Relaxed structures: Cd(0001) on Al2O3(01−12) (corundum structure)

The metal film is strained to fit the substrate, and the learned potential PET-MAD placed it. DFT then relaxed the substrate's upper half and the film's two nearest planes, with the rest of the film rigid.

The strained film alone (40 Cd atoms), relaxed in r2SCAN+rVV10:
40
Lattice="0 5.1205 0 -14.2563 0 0 0 0 31.6248" pbc="T T F"
Cd -8.597 2.169 17.297
Cd -5.751 2.17 17.313
Cd -0.047 2.172 17.253
Cd -12.876 4.728 17.304
Cd -7.171 4.732 17.252
Cd -1.466 4.732 17.297
Cd -11.448 2.165 17.408
Cd -2.903 2.172 17.357
Cd -10.026 4.726 17.401
Cd -4.318 4.731 17.38
Cd -11.447 0.443 20.191
Cd -8.587 0.444 20.175
Cd -5.746 0.44 20.19
Cd -2.886 0.441 20.168
Cd -0.04 0.442 20.171
Cd -12.876 3.003 20.175
Cd -10.015 3.003 20.192
Cd -7.167 3.003 20.169
Cd -4.317 3.001 20.174
Cd -1.46 2.999 20.184
Cd -11.44 2.19 22.993
Cd -8.588 2.19 22.993
Cd -5.737 2.19 22.993
Cd -2.886 2.19 22.993
Cd -0.035 2.19 22.993
Cd -12.865 4.751 22.993
Cd -10.014 4.751 22.993
Cd -7.163 4.751 22.993
Cd -4.312 4.751 22.993
Cd -1.46 4.751 22.993
Cd -11.44 0.483 25.778
Cd -8.588 0.483 25.778
Cd -5.737 0.483 25.778
Cd -2.886 0.483 25.778
Cd -0.035 0.483 25.778
Cd -12.865 3.044 25.778
Cd -10.014 3.044 25.778
Cd -7.163 3.044 25.778
Cd -4.312 3.044 25.778
Cd -1.46 3.044 25.778

The substrate's slab alone (36 Al and 54 O atoms), relaxed in r2SCAN+rVV10:
90
Lattice="0 5.1205 0 -14.2563 0 0 0 0 31.6248" pbc="T T F"
O -13.491 1.453 5.5
O -8.739 1.453 5.5
O -3.987 1.453 5.5
O -12.646 4.013 5.5
O -7.894 4.013 5.5
O -3.142 4.013 5.5
Al -12.015 0.559 5.905
Al -7.263 0.559 5.905
Al -2.511 0.559 5.905
Al -14.122 3.12 5.905
Al -9.37 3.12 5.905
Al -4.618 3.12 5.905
O -10.951 2.035 6.42
O -6.199 2.035 6.42
O -1.447 2.035 6.42
O -10.434 4.595 6.42
O -5.682 4.595 6.42
O -0.93 4.595 6.42
Al -9.52 0.916 7.186
Al -4.768 0.916 7.186
Al -0.016 0.916 7.186
Al -11.865 3.477 7.186
Al -7.113 3.477 7.186
Al -2.361 3.477 7.186
O -12.614 0.176 7.635
O -7.862 0.176 7.635
O -3.11 0.176 7.635
O -13.524 2.736 7.635
O -8.771 2.736 7.635
O -4.019 2.736 7.635
O -10.242 1.002 8.912
O -5.49 1.002 8.912
O -0.738 1.002 8.912
O -11.143 3.562 8.912
O -6.391 3.562 8.912
O -1.639 3.562 8.912
Al -11.883 0.23 9.304
Al -7.13 0.23 9.304
Al -2.378 0.23 9.304
Al -14.255 2.791 9.304
Al -9.502 2.791 9.304
Al -4.75 2.791 9.304
O -12.8 1.672 9.998
O -8.048 1.672 9.998
O -3.296 1.672 9.998
O -13.336 4.233 9.999
O -8.584 4.233 9.999
O -3.832 4.233 9.999
Al -14.255 0.554 10.691
Al -9.502 0.554 10.691
Al -4.75 0.554 10.691
Al -11.882 3.115 10.691
Al -7.13 3.115 10.691
Al -2.378 3.115 10.691
O -10.242 2.343 11.082
O -5.49 2.343 11.082
O -0.738 2.343 11.082
O -11.143 4.903 11.082
O -6.391 4.903 11.082
O -1.639 4.903 11.082
O -13.524 0.609 12.359
O -8.772 0.609 12.359
O -4.02 0.609 12.359
O -12.613 3.169 12.359
O -7.861 3.169 12.359
O -3.109 3.169 12.359
Al -9.52 2.429 12.808
Al -4.768 2.429 12.808
Al -0.016 2.429 12.808
Al -11.865 4.989 12.808
Al -7.113 4.989 12.808
Al -2.361 4.989 12.808
O -10.951 1.31 13.573
O -6.199 1.31 13.573
O -1.447 1.31 13.573
O -10.434 3.87 13.573
O -5.682 3.87 13.573
O -0.93 3.87 13.573
Al -14.122 0.226 14.088
Al -9.37 0.226 14.088
Al -4.618 0.226 14.088
Al -12.015 2.786 14.088
Al -7.263 2.786 14.088
Al -2.511 2.786 14.088
O -13.491 1.893 14.493
O -8.739 1.893 14.493
O -3.987 1.893 14.493
O -12.646 4.453 14.493
O -7.894 4.453 14.493
O -3.142 4.453 14.493

The strained film alone (40 Cd atoms), relaxed in r2SCAN+rVV10:
40
Lattice="0 5.1205 0 -14.2563 0 0 0 0 31.6248" pbc="T T F"
Cd -11.448 2.478 16.57
Cd -8.597 2.478 16.57
Cd -5.745 2.478 16.57
Cd -2.894 2.478 16.57
Cd -0.043 2.478 16.57
Cd -12.874 5.038 16.57
Cd -10.022 5.038 16.57
Cd -7.171 5.038 16.57
Cd -4.32 5.038 16.57
Cd -1.469 5.038 16.57
Cd -11.446 0.741 19.453
Cd -8.595 0.741 19.453
Cd -5.743 0.741 19.453
Cd -2.892 0.741 19.453
Cd -0.041 0.741 19.453
Cd -12.871 3.301 19.453
Cd -10.02 3.301 19.453
Cd -7.169 3.301 19.453
Cd -4.318 3.301 19.453
Cd -1.466 3.301 19.453
Cd -11.444 2.471 22.285
Cd -8.593 2.471 22.285
Cd -5.742 2.471 22.285
Cd -2.89 2.471 22.285
Cd -0.039 2.471 22.285
Cd -12.87 5.031 22.285
Cd -10.018 5.031 22.285
Cd -7.167 5.031 22.285
Cd -4.316 5.031 22.285
Cd -1.465 5.031 22.285
Cd -11.444 0.764 25.071
Cd -8.593 0.764 25.071
Cd -5.742 0.764 25.071
Cd -2.89 0.764 25.071
Cd -0.039 0.764 25.071
Cd -12.87 3.324 25.071
Cd -10.018 3.324 25.071
Cd -7.167 3.324 25.071
Cd -4.316 3.324 25.071
Cd -1.465 3.324 25.071
